Relaxed surfaces of Ba2SnO4 (I4/mmm)

Miller indices refer to the conventional cell with roughly a = 4.2 Å, c = 13.4 Å. A slab's termination, or an adsorbate's site, needn't be the most stable one. Unless it was free, the lattice is the bulk crystal's, which may come from another functional.

A (001) slab (4 Ba, 8 O and 2 Sn atoms), relaxed in r2SCAN:
14
Lattice="4.1587 0 0 0 4.1587 0 0 0 26.5906" pbc="T T F"
O 0 0 7.921
Ba 2.079 2.079 8.033
Sn 0 0 9.96
O 2.079 0 9.963
O 0 2.079 9.963
Ba 2.079 2.079 11.918
O 0 0 12.033
O 2.079 2.079 14.558
Ba 0 0 14.673
O 2.079 0 16.627
O 0 2.079 16.627
Sn 2.079 2.079 16.63
Ba 0 0 18.558
O 2.079 2.079 18.67
